Relaxed structures from a DFT study of an O vacancy near the interface of SiO2 on 4H-SiC(11-20)

They can include metastable forms and reference structures, such as a clean host or a free molecule. Learned potentials proposed many of the starting structures, and made any amorphous part.

A periodic cell (C80H4O56Si106, charge +2), relaxed in r2SCAN:
246
Lattice="10.6618 0 0 0 10.0772 0 0.455 0.5969 26.1351" pbc="T T T"
C 2.702 2.099 0.53
Si 2.791 0.172 0.603
C 6.325 4.55 0.624
C 4.548 7.076 0.63
Si 6.327 7.647 0.581
C 6.412 9.571 0.575
Si 0.899 2.693 0.698
Si 4.531 5.193 0.658
C 10.03 7.245 0.708
Si 8.123 0.155 0.811
C 8.084 2.025 0.767
C 0.92 4.576 0.764
Si 9.909 5.368 0.76
C 1.083 9.532 0.752
Si 6.464 2.775 0.929
Si 1.162 7.683 0.88
Si 5.438 0.136 2.147
Si 3.62 2.686 2.141
Si 0.127 0.17 2.235
C 5.404 2.034 2.166
C 0.097 2.06 2.234
C 3.678 4.561 2.194
C 9.012 4.627 2.248
Si 7.247 5.236 2.248
C 7.243 7.122 2.156
Si 3.714 7.72 2.236
Si 9.046 7.756 2.235
C 3.669 9.631 2.174
Si 9.023 2.731 2.284
Si 1.9 5.182 2.273
C 9.025 9.624 2.276
C 1.976 7.048 2.353
Si 2.797 0.17 3.745
C 2.784 2.064 3.712
C 6.336 4.576 3.744
Si 6.364 7.731 3.744
C 6.347 9.62 3.705
Si 8.123 0.18 3.792
C 8.109 2.08 3.777
Si 1.007 2.685 3.783
Si 6.339 2.692 3.789
C 1.011 4.565 3.795
Si 4.559 5.205 3.757
Si 9.906 5.22 3.806
C 4.6 7.102 3.753
C 9.911 7.109 3.773
Si 1.032 7.724 3.821
C 1.026 9.615 3.76
Si 0.131 0.168 5.316
Si 5.454 0.161 5.282
C 0.121 2.061 5.31
C 5.445 2.059 5.287
Si 3.668 2.688 5.283
Si 9.009 2.694 5.332
C 3.682 4.576 5.291
C 9.011 4.58 5.317
Si 1.905 5.206 5.332
Si 7.237 5.212 5.311
C 1.915 7.1 5.335
C 7.245 7.106 5.279
Si 3.691 7.725 5.305
Si 9.02 7.731 5.318
C 3.682 9.614 5.279
C 9.011 9.62 5.31
Si 2.794 0.167 6.839
C 2.791 2.063 6.819
C 8.119 2.064 6.849
C 6.348 4.575 6.835
Si 4.572 5.207 6.845
C 4.579 7.101 6.828
C 9.909 7.105 6.844
Si 6.353 7.727 6.835
C 1.018 9.616 6.846
C 6.347 9.616 6.819
Si 8.124 0.17 6.855
Si 1.014 2.687 6.863
Si 6.345 2.688 6.851
C 1.019 4.575 6.859
Si 9.906 5.211 6.861
Si 1.024 7.727 6.87
C 5.455 2.062 8.38
C 10.787 2.065 8.4
Si 3.678 2.685 8.375
Si 9.011 2.69 8.396
C 3.688 4.573 8.379
C 9.018 4.577 8.383
Si 1.913 5.207 8.404
Si 7.243 5.208 8.386
C 1.916 7.102 8.392
C 7.246 7.103 8.365
Si 3.691 7.723 8.376
Si 9.021 7.728 8.389
C 3.682 9.612 8.371
C 9.012 9.616 8.381
Si 5.457 10.243 8.378
Si 10.789 10.248 8.397
C 2.788 2.057 9.902
C 8.119 2.063 9.921
Si 6.343 2.685 9.937
C 1.03 4.575 9.94
C 6.359 4.573 9.921
Si 4.583 5.202 9.927
Si 9.917 5.209 9.921
C 4.588 7.095 9.896
C 9.921 7.102 9.915
Si 1.03 7.728 9.935
Si 6.363 7.726 9.912
C 1.013 9.62 9.932
C 6.345 9.616 9.915
Si 2.791 10.241 9.922
Si 8.122 10.245 9.924
Si 1.015 2.688 9.955
Si 3.668 2.677 11.442
C 9.037 4.577 11.45
C 7.279 7.102 11.437
Si 3.703 7.71 11.434
C 5.443 2.063 11.479
C 10.776 2.079 11.516
Si 9.005 2.689 11.458
C 3.698 4.559 11.465
Si 1.933 5.208 11.482
Si 7.258 5.204 11.459
C 1.929 7.102 11.46
Si 9.05 7.734 11.459
C 3.678 9.6 11.458
C 9.008 9.619 11.455
Si 5.442 10.248 11.462
Si 10.784 10.256 11.482
C 2.741 2.033 12.927
C 4.649 7.031 12.905
C 8.082 2.043 12.977
Si 6.33 2.682 13.041
C 6.38 4.565 13.015
Si 4.601 5.155 13.016
Si 9.959 5.232 12.965
C 9.956 7.113 13
Si 1.075 7.742 13.016
Si 6.384 7.735 12.954
C 1.002 9.619 13.019
C 6.307 9.625 12.995
Si 2.77 10.229 13.001
Si 8.085 10.223 12.989
Si 1.022 2.723 13.077
C 1.089 4.619 13.056
Si 8.967 2.733 14.412
Si 3.861 7.67 14.409
Si 3.571 2.586 14.458
C 9.048 4.61 14.466
Si 7.3 5.294 14.483
C 2.075 7.2 14.541
C 7.266 7.152 14.499
Si 9.024 7.701 14.526
C 3.729 9.512 14.494
C 8.987 9.555 14.472
Si 10.695 10.215 14.522
C 5.361 2.028 14.582
C 10.706 2.031 14.6
C 3.734 4.492 14.624
Si 1.994 5.32 14.616
Si 5.458 10.207 14.598
H 8.491 9.931 15.375
H 2.862 2.069 15.646
O 4.763 7.239 15.748
O 0.959 5.042 15.844
O 3.064 9.471 15.821
O 8.382 2.356 15.913
O 5.473 2.674 15.903
O 6.47 4.986 15.855
Si 10.014 5.311 15.911
O 9.704 6.923 15.855
O 6.204 9.439 15.86
O 0.559 9.465 15.878
O 10.938 2.419 16.027
Si 5.025 4.271 16.008
Si 6.301 7.79 15.973
Si 1.783 8.406 15.959
Si 9.588 2.817 16.913
O 9.561 4.432 17.216
O 6.948 7.418 17.439
O 1.662 7.611 17.358
O 4.517 4.607 17.504
O 9.423 2.071 18.311
Si 1.724 7.849 18.941
Si 7.223 7.994 18.927
O 8.619 8.819 18.996
Si 4.644 4.388 19.076
O 3.277 8.173 19.237
O 5.922 8.878 19.285
O 0.63 8.977 19.348
O 4.097 2.946 19.484
O 3.97 0.468 19.648
O 6.204 4.477 19.6
Si 9.269 2.146 19.893
O 3.804 5.487 19.88
O 1.404 6.54 19.856
Si 4.444 9.047 19.894
Si 9.839 9.248 19.985
O 7.383 6.881 20.148
O 1.761 1.956 20.212
Si 3.365 1.78 20.287
O 9.668 0.705 20.439
O 7.766 2.499 20.403
O 10.206 3.265 20.584
Si 6.828 3.697 20.847
Si 2.483 5.753 20.772
Si 1.008 2.992 21.204
O 1.813 4.388 21.299
O 9.73 8.496 21.41
O 4.542 8.688 21.471
Si 7.182 6.456 21.675
O 3.646 1.781 21.891
O 5.692 3.334 21.891
O 7.746 4.794 21.866
O 5.651 6.392 22.146
O 3.003 6.601 22.062
Si 4.372 7.389 22.404
O 0.893 2.384 22.72
Si 4.912 2.215 22.754
O 8.028 7.263 22.771
Si 9 8.584 22.83
O 5.918 0.993 22.994
O 8.158 9.935 23.163
Si 8.359 4.143 23.542
O 9.989 4.183 23.518
O 7.887 2.57 23.722
Si 7.257 0.998 23.895
O 4.434 7.881 23.93
Si 0.708 3.37 23.991
O 10.118 8.377 23.975
O 4.539 2.88 24.164
O 2.174 4.088 24.227
Si 3.525 3.704 25.1
Si 7.821 5.793 25.326
O 6.619 0.802 25.421
O 7.479 7.419 25.422
Si 3.952 8.366 25.378
Si 10.314 9.063 25.415
O 0.467 2.792 25.497
O 4.246 5.12 25.484
O 0.978 10.041 25.517
O 3.917 10.009 25.478
O 9.4 5.575 25.638
O 9.189 10.23 25.562
O 2.453 7.783 25.679
H 9.091 2.972 26.032
H 1.894 5.569 26.023

A periodic cell (C80H4O56Si106, charge +1, net moment 1 μB), relaxed in r2SCAN:
246
Lattice="10.6618 0 0 0 10.0772 0 0.455 0.5969 26.1351" pbc="T T T"
C 2.745 2.04 0.55
Si 2.785 0.114 0.627
C 8.157 2.047 0.642
C 6.39 9.541 0.649
Si 6.362 2.722 0.695
C 0.875 4.502 0.732
C 6.33 4.597 0.741
Si 4.555 5.179 0.717
Si 9.845 5.313 0.735
C 4.539 7.066 0.665
C 10.024 7.178 0.725
Si 6.318 7.655 0.697
Si 8.103 0.128 0.82
Si 0.958 2.623 0.753
C 1.064 9.483 0.765
Si 1.157 7.631 0.883
Si 0.119 0.132 2.249
Si 5.422 0.148 2.172
C 5.443 2.036 2.188
Si 3.663 2.651 2.17
Si 9.013 2.707 2.225
C 3.655 4.531 2.22
C 7.248 7.094 2.23
C 3.655 9.599 2.199
C 0.104 2.023 2.251
C 9.001 4.596 2.256
Si 1.877 5.137 2.272
Si 7.222 5.202 2.279
Si 3.699 7.691 2.256
Si 9.033 7.723 2.251
C 9.017 9.605 2.284
C 1.96 7.005 2.365
C 2.785 2.037 3.73
C 8.108 2.059 3.746
C 6.334 9.602 3.727
Si 2.787 0.144 3.759
Si 8.109 0.164 3.796
Si 1.007 2.656 3.795
Si 6.326 2.669 3.762
C 0.996 4.535 3.802
C 6.325 4.554 3.784
Si 4.551 5.179 3.778
Si 9.891 5.19 3.804
C 4.59 7.079 3.774
C 9.902 7.084 3.789
Si 1.02 7.691 3.83
Si 6.358 7.713 3.777
C 1.017 9.583 3.775
Si 0.118 0.144 5.322
Si 5.446 0.149 5.294
C 0.112 2.036 5.317
C 5.446 2.043 5.298
Si 3.67 2.665 5.294
Si 8.998 2.673 5.313
C 3.669 4.553 5.31
C 8.998 4.558 5.324
Si 1.895 5.181 5.337
Si 7.221 5.188 5.327
C 1.905 7.076 5.347
C 7.234 7.085 5.311
Si 3.682 7.703 5.316
Si 9.007 7.709 5.328
C 3.673 9.593 5.295
C 8.999 9.6 5.317
C 2.78 2.043 6.829
C 8.11 2.047 6.844
C 4.568 7.082 6.843
C 6.335 9.598 6.833
Si 2.783 10.226 6.845
Si 1.003 2.667 6.866
Si 6.333 2.669 6.853
C 1.006 4.555 6.866
C 6.336 4.558 6.856
Si 4.561 5.188 6.856
Si 9.893 5.19 6.865
C 9.898 7.085 6.856
Si 1.013 7.707 6.876
Si 6.342 7.709 6.851
C 1.006 9.595 6.855
Si 8.112 10.23 6.858
C 5.444 2.047 8.388
C 10.774 2.048 8.404
Si 3.666 2.669 8.379
Si 8.998 2.674 8.394
C 3.674 4.557 8.389
C 9.005 4.561 8.391
Si 1.9 5.19 8.408
Si 7.23 5.192 8.397
C 1.903 7.085 8.401
C 7.234 7.087 8.382
Si 3.679 7.707 8.384
Si 9.009 7.712 8.396
C 3.67 9.596 8.379
C 9 9.6 8.388
Si 5.445 10.229 8.384
Si 10.776 10.231 8.4
C 2.773 2.043 9.905
C 8.105 2.05 9.926
Si 6.329 2.673 9.94
C 1.014 4.562 9.945
C 6.345 4.561 9.934
Si 4.569 5.189 9.932
Si 9.902 5.194 9.928
C 4.576 7.082 9.905
C 9.907 7.089 9.925
Si 1.017 7.714 9.94
Si 6.35 7.713 9.921
C 0.999 9.606 9.937
C 6.331 9.603 9.92
Si 2.777 10.227 9.924
Si 8.108 10.232 9.928
Si 1 2.675 9.955
Si 3.654 2.667 11.441
C 7.265 7.092 11.447
Si 3.689 7.7 11.438
C 5.429 2.054 11.481
C 10.759 2.068 11.514
Si 8.989 2.679 11.465
C 3.682 4.549 11.467
C 9.02 4.567 11.459
Si 1.916 5.197 11.486
Si 7.242 5.195 11.47
C 1.915 7.091 11.466
Si 9.036 7.723 11.467
C 3.664 9.59 11.459
C 8.993 9.609 11.46
Si 5.428 10.239 11.461
Si 10.768 10.245 11.483
C 2.722 2.025 12.921
C 4.635 7.025 12.909
C 8.067 2.036 12.99
Si 6.315 2.679 13.041
C 6.364 4.561 13.026
Si 4.583 5.148 13.016
Si 9.937 5.222 12.977
C 9.94 7.104 13.01
Si 1.06 7.733 13.021
Si 6.37 7.729 12.961
C 0.985 9.609 13.018
C 6.292 9.619 12.991
Si 2.751 10.223 12.996
Si 8.07 10.216 12.994
Si 1.004 2.715 13.069
C 1.068 4.612 13.059
Si 3.552 2.585 14.449
Si 8.956 2.723 14.433
Si 3.847 7.672 14.411
C 9.022 4.603 14.483
Si 7.272 5.293 14.506
C 2.062 7.199 14.544
C 7.249 7.153 14.508
Si 9.008 7.693 14.537
C 3.71 9.514 14.483
C 8.973 9.548 14.475
Si 10.682 10.208 14.52
C 5.341 2.032 14.569
C 10.7 2.026 14.587
C 3.71 4.49 14.606
Si 1.977 5.318 14.615
Si 5.435 10.217 14.582
H 8.481 9.927 15.379
H 2.853 2.069 15.641
O 0.945 5.046 15.843
O 4.75 7.261 15.75
O 3.048 9.481 15.809
O 6.188 9.469 15.84
O 8.413 2.33 15.946
O 5.462 2.683 15.883
O 6.424 5.002 15.873
Si 9.998 5.302 15.925
O 9.687 6.914 15.864
O 0.545 9.459 15.876
O 0.306 2.422 15.997
Si 4.98 4.273 16.001
Si 6.287 7.823 15.978
Si 1.775 8.408 15.965
Si 9.64 2.792 16.928
O 9.573 4.408 17.226
O 6.949 7.522 17.437
O 1.68 7.618 17.362
O 4.369 4.589 17.455
O 9.598 2.023 18.315
Si 7.189 8.189 18.904
Si 4.613 4.273 19.008
Si 1.763 7.829 18.952
O 8.637 8.938 18.969
O 5.876 9.121 19.149
O 3.356 8.011 19.237
O 4.292 2.733 19.324
O 0.678 8.979 19.345
O 6.164 4.476 19.409
O 3.643 10.409 19.678
Si 9.297 2.138 19.888
O 3.668 5.192 19.918
O 1.401 6.524 19.852
Si 4.429 9.039 19.864
Si 9.877 9.264 19.986
O 7.233 7.154 20.14
O 1.873 2.194 20.186
O 7.764 2.512 20.2
Si 3.43 1.779 20.268
O 9.721 0.713 20.483
O 10.205 3.26 20.611
Si 6.918 3.796 20.674
Si 2.452 5.744 20.81
Si 1.013 3.073 21.213
O 7.821 4.941 21.355
O 9.792 8.45 21.376
O 4.651 8.685 21.43
O 1.654 4.522 21.509
Si 7.22 6.422 21.571
O 3.845 1.797 21.838
O 5.844 3.4 21.805
O 3.063 6.647 22.01
O 5.701 6.386 22.146
Si 4.455 7.393 22.379
O 1.008 2.331 22.683
Si 5.118 2.286 22.692
O 8.133 7.091 22.723
Si 9.056 8.402 22.799
O 6.147 1.103 23.001
O 8.103 9.645 23.167
O 4.441 7.882 23.919
Si 7.353 0.725 23.997
Si 0.91 3.241 23.991
O 10.071 3.882 23.999
O 10.178 8.281 23.968
O 8.391 2.007 24.105
O 4.644 2.89 24.11
H 7.237 5.278 24.18
O 2.286 3.974 24.327
Si 9.347 2.857 25.086
Si 3.684 3.629 25.147
Si 7.684 5.918 25.416
Si 3.96 8.329 25.379
Si 10.3 8.951 25.419
O 6.527 10.581 25.418
O 0.506 2.513 25.512
O 4.288 5.085 25.54
O 7.491 7.553 25.51
O 0.945 9.963 25.536
O 3.877 9.971 25.485
O 9.269 5.565 25.638
O 9.142 10.082 25.603
O 2.462 7.729 25.692
H 1.872 5.494 26.005

A periodic cell (C80H4O56Si106, charge -2), relaxed in r2SCAN:
246
Lattice="10.6618 0 0 0 10.0772 0 0.455 0.5969 26.1351" pbc="T T T"
Si 2.796 0.159 0.628
C 2.804 2.074 0.603
C 8.139 2.063 0.627
Si 6.246 2.676 0.563
C 6.419 9.519 0.643
Si 8.118 0.222 0.748
Si 4.593 5.183 0.696
Si 9.863 5.337 0.714
C 4.571 7.083 0.66
Si 6.393 7.622 0.67
Si 0.999 2.623 0.782
C 0.9 4.522 0.768
C 6.327 4.595 0.781
C 10.049 7.21 0.751
C 1.082 9.504 0.767
Si 1.169 7.659 0.884
Si 5.447 0.174 2.147
Si 8.994 2.707 2.138
Si 0.118 0.165 2.23
Si 3.715 2.663 2.178
C 3.675 4.55 2.229
C 9.013 4.607 2.241
Si 7.231 5.201 2.246
Si 3.727 7.707 2.237
Si 9.042 7.752 2.241
C 3.671 9.61 2.199
C 0.118 2.046 2.29
C 5.45 2.036 2.263
Si 1.901 5.152 2.266
C 7.276 7.098 2.261
C 9.021 9.63 2.255
C 1.985 7.024 2.371
Si 2.804 0.166 3.741
C 8.129 2.079 3.75
Si 6.344 2.675 3.744
C 6.353 9.613 3.732
Si 8.123 0.189 3.756
C 2.794 2.056 3.752
Si 1.016 2.671 3.792
C 1.012 4.554 3.815
C 6.347 4.566 3.797
Si 4.579 5.189 3.757
Si 9.9 5.2 3.772
C 4.612 7.094 3.779
C 9.922 7.099 3.795
Si 1.038 7.71 3.815
Si 6.384 7.728 3.761
C 1.031 9.6 3.775
Si 0.133 0.162 5.303
Si 5.468 0.17 5.274
C 0.126 2.053 5.338
C 5.467 2.058 5.328
Si 3.692 2.677 5.283
Si 9.009 2.685 5.288
C 3.688 4.569 5.316
C 9.016 4.573 5.324
Si 1.913 5.196 5.322
Si 7.238 5.199 5.307
C 7.254 7.098 5.323
Si 3.703 7.719 5.297
Si 9.024 7.725 5.308
C 3.692 9.608 5.299
C 9.015 9.615 5.312
C 1.926 7.092 5.353
Si 2.803 0.164 6.829
Si 8.129 0.168 6.836
C 2.797 2.058 6.842
Si 6.349 2.682 6.847
Si 4.581 5.2 6.84
Si 9.909 5.203 6.844
C 4.587 7.096 6.847
Si 6.363 7.724 6.837
C 6.353 9.612 6.84
C 8.127 2.062 6.853
Si 1.019 2.68 6.856
C 1.024 4.569 6.873
C 6.355 4.572 6.865
C 9.917 7.1 6.861
Si 1.031 7.722 6.861
C 1.024 9.61 6.858
C 5.461 2.061 8.406
C 10.79 2.062 8.415
Si 3.684 2.681 8.371
Si 9.013 2.686 8.382
C 3.692 4.571 8.394
C 9.024 4.575 8.394
Si 1.917 5.202 8.395
Si 7.247 5.204 8.384
C 1.922 7.099 8.405
C 7.253 7.1 8.389
Si 3.699 7.721 8.37
Si 9.028 7.725 8.382
C 3.688 9.61 8.384
C 9.017 9.614 8.39
Si 5.464 10.243 8.372
Si 10.794 10.245 8.386
C 2.79 2.056 9.914
C 8.122 2.063 9.935
Si 1.016 2.687 9.948
Si 6.345 2.685 9.937
C 1.032 4.575 9.948
C 6.363 4.574 9.939
Si 4.587 5.201 9.921
Si 9.918 5.206 9.916
C 4.594 7.095 9.907
C 9.925 7.102 9.928
Si 1.036 7.727 9.929
Si 6.369 7.726 9.911
C 1.016 9.619 9.94
C 6.348 9.616 9.926
Si 2.795 10.24 9.914
Si 8.126 10.245 9.917
Si 3.67 2.678 11.437
C 7.283 7.104 11.449
Si 3.708 7.712 11.429
C 5.446 2.066 11.493
C 10.775 2.08 11.522
Si 9.004 2.691 11.463
C 3.699 4.561 11.469
C 9.038 4.579 11.461
Si 1.932 5.208 11.476
Si 7.259 5.207 11.461
C 1.933 7.103 11.468
Si 9.054 7.734 11.458
C 3.681 9.602 11.464
C 9.009 9.621 11.463
Si 5.446 10.251 11.456
Si 10.786 10.257 11.475
C 2.738 2.036 12.926
C 4.652 7.037 12.909
C 8.085 2.049 13.003
Si 6.332 2.689 13.043
C 6.381 4.572 13.026
Si 4.6 5.159 13.008
Si 9.953 5.232 12.97
C 9.958 7.115 13.009
Si 1.078 7.744 13.014
Si 6.387 7.739 12.955
C 1.002 9.62 13.018
C 6.308 9.63 12.995
Si 2.768 10.233 12.993
Si 8.087 10.228 12.991
Si 1.02 2.725 13.067
C 1.085 4.622 13.057
Si 3.569 2.597 14.447
Si 8.974 2.735 14.446
Si 3.862 7.682 14.406
C 9.04 4.615 14.482
Si 7.288 5.303 14.499
C 2.079 7.208 14.541
C 7.265 7.163 14.506
Si 9.024 7.705 14.529
C 3.723 9.523 14.488
C 8.991 9.56 14.475
Si 10.701 10.219 14.518
C 5.357 2.043 14.574
C 10.718 2.039 14.596
C 3.728 4.5 14.602
Si 1.995 5.327 14.604
Si 5.45 10.225 14.581
H 8.5 9.935 15.381
H 2.874 2.085 15.644
O 4.766 7.269 15.744
O 0.962 5.056 15.833
O 3.063 9.478 15.818
O 6.202 9.475 15.841
O 5.471 2.692 15.893
O 6.441 5.006 15.866
Si 10.017 5.317 15.918
O 9.705 6.928 15.857
O 0.565 9.47 15.872
O 8.443 2.348 15.968
O 0.329 2.432 16.009
Si 4.992 4.286 16.006
Si 6.304 7.828 15.977
Si 1.785 8.406 15.97
Si 9.671 2.812 16.954
O 9.595 4.435 17.222
O 4.371 4.623 17.442
O 6.965 7.505 17.422
O 1.65 7.601 17.352
O 9.654 2.081 18.353
Si 7.184 8.127 18.922
Si 4.552 4.318 19.017
Si 1.721 7.82 18.954
O 8.607 8.916 18.985
O 3.293 8.1 19.197
O 5.862 9.034 19.162
O 3.938 2.884 19.332
O 0.621 8.953 19.324
O 6.117 4.322 19.384
O 3.769 10.496 19.568
O 1.398 6.505 19.846
Si 9.318 2.15 19.937
O 3.762 5.411 19.875
Si 4.402 9.065 19.857
Si 9.841 9.244 20.019
O 7.255 7.041 20.097
O 7.768 2.479 20.179
Si 3.3 1.759 20.274
O 1.702 1.966 20.284
O 9.701 0.699 20.474
O 10.193 3.254 20.712
Si 6.859 3.703 20.695
Si 2.476 5.734 20.802
Si 0.999 2.987 21.335
O 1.796 4.396 21.365
O 7.713 4.872 21.386
O 9.773 8.443 21.398
O 4.536 8.716 21.42
Si 7.184 6.382 21.583
O 3.729 1.745 21.819
O 5.77 3.238 21.758
O 3.01 6.649 22.024
O 5.64 6.435 22.065
Si 4.398 7.42 22.391
Si 5 2.189 22.712
O 8.136 7.059 22.674
O 0.99 2.322 22.801
Si 9.01 8.402 22.834
O 5.918 0.92 23.006
O 8.02 9.631 23.108
O 4.416 7.917 23.91
Si 7.217 0.689 23.97
O 8.083 2.046 23.978
O 4.513 2.909 24.042
O 10.156 8.306 23.967
O 9.991 3.748 24.099
Si 0.802 3.135 24.208
H 6.738 5.745 24.203
O 2.204 3.988 24.36
Si 8.529 3.376 24.897
Si 3.635 3.66 25.158
Si 7.678 5.697 25.341
Si 3.984 8.355 25.404
Si 10.274 8.968 25.437
O 6.479 10.388 25.384
O 4.245 5.125 25.538
O 0.962 9.928 25.544
O 3.862 9.995 25.483
O 9.359 5.725 25.576
O 7.594 7.494 25.562
O 9.145 10.117 25.552
O 0.76 2.413 25.659
O 2.491 7.74 25.71
H 1.9 5.497 26.036

A periodic cell (C80H4O56Si106), relaxed in r2SCAN:
246
Lattice="10.6618 0 0 0 10.0772 0 0.455 0.5969 26.1351" pbc="T T T"
Si 6.22 2.673 0.508
Si 2.781 0.128 0.631
C 2.747 2.047 0.564
C 8.153 2.047 0.647
C 6.386 9.537 0.65
C 0.872 4.508 0.748
Si 4.57 5.182 0.716
Si 9.839 5.31 0.743
C 4.539 7.077 0.667
C 10.023 7.177 0.735
Si 6.326 7.656 0.711
Si 8.095 0.149 0.815
Si 0.962 2.627 0.766
C 6.327 4.608 0.766
C 1.06 9.488 0.769
Si 1.155 7.636 0.888
Si 0.11 0.143 2.249
Si 5.417 0.177 2.163
C 5.444 2.047 2.213
Si 3.681 2.651 2.176
Si 8.991 2.705 2.204
C 3.654 4.537 2.223
C 7.252 7.096 2.247
C 3.65 9.604 2.202
C 0.101 2.031 2.265
C 8.995 4.597 2.262
Si 1.879 5.14 2.274
Si 7.211 5.194 2.273
Si 3.699 7.7 2.254
Si 9.027 7.73 2.255
C 9.01 9.611 2.284
C 1.96 7.01 2.37
C 2.781 2.044 3.741
Si 6.318 2.67 3.744
C 6.33 9.609 3.728
Si 2.785 0.153 3.756
Si 8.103 0.172 3.79
C 8.106 2.064 3.751
Si 1.005 2.661 3.796
C 0.995 4.541 3.81
C 6.323 4.558 3.795
Si 4.553 5.181 3.772
Si 9.887 5.191 3.8
C 4.59 7.084 3.777
C 9.902 7.087 3.795
Si 1.019 7.697 3.829
Si 6.359 7.721 3.774
C 1.014 9.588 3.778
Si 0.115 0.15 5.319
Si 5.446 0.16 5.288
C 0.11 2.042 5.325
C 5.448 2.05 5.311
Si 3.673 2.669 5.292
Si 8.993 2.676 5.306
C 3.668 4.559 5.314
C 8.997 4.563 5.329
Si 1.895 5.185 5.335
Si 7.218 5.191 5.322
C 7.234 7.09 5.317
Si 3.683 7.709 5.311
Si 9.005 7.714 5.325
C 3.672 9.598 5.298
C 8.997 9.604 5.32
C 1.906 7.081 5.351
C 2.779 2.049 6.836
C 8.109 2.052 6.85
C 4.569 7.087 6.846
Si 6.343 7.715 6.848
C 6.334 9.603 6.837
Si 2.783 10.231 6.841
Si 8.111 0.158 6.854
Si 1.002 2.671 6.863
Si 6.331 2.673 6.851
C 1.005 4.56 6.87
C 6.336 4.563 6.862
Si 4.562 5.192 6.852
Si 9.892 5.194 6.861
C 9.898 7.09 6.86
Si 1.013 7.712 6.873
C 1.005 9.601 6.858
C 5.444 2.052 8.396
C 10.773 2.053 8.409
Si 3.666 2.673 8.377
Si 8.997 2.678 8.391
C 3.675 4.562 8.392
C 9.006 4.566 8.395
Si 1.9 5.194 8.405
Si 7.23 5.196 8.394
C 1.904 7.09 8.404
C 7.235 7.092 8.385
Si 3.68 7.712 8.38
Si 9.01 7.716 8.393
C 3.67 9.601 8.382
C 9 9.605 8.391
Si 5.446 10.235 8.381
Si 10.776 10.236 8.398
C 2.774 2.048 9.91
C 8.106 2.055 9.931
Si 6.329 2.677 9.94
C 1.015 4.566 9.947
C 6.346 4.566 9.937
Si 4.57 5.193 9.929
Si 9.902 5.198 9.925
C 4.577 7.087 9.906
C 9.909 7.093 9.927
Si 1.018 7.719 9.937
Si 6.352 7.717 9.918
C 1 9.611 9.939
C 6.332 9.607 9.923
Si 2.778 10.232 9.922
Si 8.109 10.236 9.926
Si 1 2.679 9.954
Si 3.655 2.671 11.441
C 7.267 7.096 11.447
Si 3.692 7.704 11.435
C 5.431 2.058 11.486
C 10.76 2.072 11.518
Si 8.99 2.683 11.466
C 3.683 4.553 11.468
C 9.021 4.571 11.461
Si 1.917 5.201 11.483
Si 7.244 5.199 11.467
C 1.917 7.095 11.467
Si 9.038 7.727 11.465
C 3.665 9.594 11.461
C 8.995 9.613 11.463
Si 5.43 10.243 11.46
Si 10.77 10.249 11.482
C 2.723 2.029 12.924
C 4.638 7.029 12.909
C 8.07 2.04 12.996
Si 6.317 2.682 13.042
C 6.366 4.565 13.026
Si 4.585 5.152 13.012
Si 9.939 5.225 12.975
C 9.943 7.107 13.01
Si 1.063 7.737 13.018
Si 6.372 7.732 12.958
C 0.987 9.613 13.019
C 6.294 9.623 12.993
Si 2.754 10.226 12.995
Si 8.072 10.22 12.994
Si 1.006 2.718 13.069
C 1.069 4.615 13.059
Si 3.554 2.589 14.449
Si 8.958 2.727 14.439
Si 3.85 7.675 14.409
C 9.025 4.606 14.484
Si 7.276 5.296 14.502
C 2.066 7.202 14.541
C 7.252 7.157 14.506
Si 9.011 7.697 14.534
C 3.712 9.517 14.484
C 8.976 9.552 14.476
Si 10.685 10.211 14.521
C 5.343 2.036 14.571
C 10.703 2.03 14.592
C 3.713 4.494 14.602
Si 1.98 5.321 14.61
Si 5.438 10.219 14.583
H 8.485 9.93 15.381
H 2.856 2.077 15.644
O 4.755 7.264 15.749
O 0.948 5.05 15.84
O 3.05 9.481 15.811
O 6.191 9.47 15.841
O 5.463 2.689 15.886
O 6.428 5.005 15.869
Si 10.002 5.308 15.923
O 9.69 6.919 15.862
O 0.548 9.461 15.877
O 8.42 2.337 15.957
O 0.312 2.425 16.003
Si 4.982 4.28 15.997
Si 6.293 7.824 15.976
Si 1.777 8.408 15.963
Si 9.649 2.799 16.939
O 9.579 4.418 17.227
O 4.368 4.61 17.445
O 6.963 7.514 17.428
O 1.676 7.608 17.353
O 9.618 2.044 18.331
Si 1.766 7.806 18.947
Si 7.2 8.163 18.906
Si 4.614 4.277 18.997
O 8.646 8.915 18.975
O 5.887 9.092 19.146
O 3.359 7.995 19.219
O 4.202 2.759 19.291
O 0.683 8.954 19.345
O 6.179 4.411 19.367
O 3.665 10.402 19.568
O 1.416 6.492 19.835
Si 4.428 9.03 19.84
Si 9.318 2.131 19.91
O 3.732 5.249 19.912
Si 9.885 9.242 19.996
O 7.24 7.114 20.125
Si 3.41 1.738 20.228
O 1.839 2.107 20.209
O 7.78 2.489 20.214
O 9.736 0.695 20.476
O 10.222 3.243 20.652
Si 6.906 3.764 20.666
Si 2.483 5.735 20.8
Si 1.036 3.038 21.243
O 7.787 4.916 21.359
O 9.805 8.433 21.384
O 4.621 8.701 21.413
O 1.725 4.477 21.464
Si 7.213 6.407 21.575
O 3.87 1.692 21.774
O 5.797 3.369 21.754
O 3.054 6.657 22.003
O 5.69 6.411 22.136
Si 4.441 7.413 22.38
Si 5.093 2.25 22.664
O 1.043 2.338 22.724
O 8.143 7.071 22.707
Si 9.054 8.39 22.807
O 6.15 1.104 23
O 8.091 9.629 23.139
O 4.426 7.907 23.912
Si 7.349 0.702 24
O 4.516 2.882 24.009
Si 0.918 3.24 24.045
O 10.067 3.857 24.02
O 10.174 8.277 23.975
O 8.412 1.962 24.094
H 7.227 5.293 24.204
O 2.273 4.005 24.379
Si 9.312 2.844 25.101
Si 3.716 3.631 25.164
Si 3.961 8.342 25.389
Si 10.291 8.945 25.432
O 6.519 10.468 25.388
O 0.527 2.504 25.541
O 4.278 5.114 25.532
Si 7.671 5.914 25.453
O 7.504 7.56 25.523
O 0.936 9.958 25.541
O 3.864 9.982 25.486
O 9.268 5.572 25.643
O 9.13 10.066 25.609
O 2.464 7.736 25.698
H 1.872 5.495 26.021
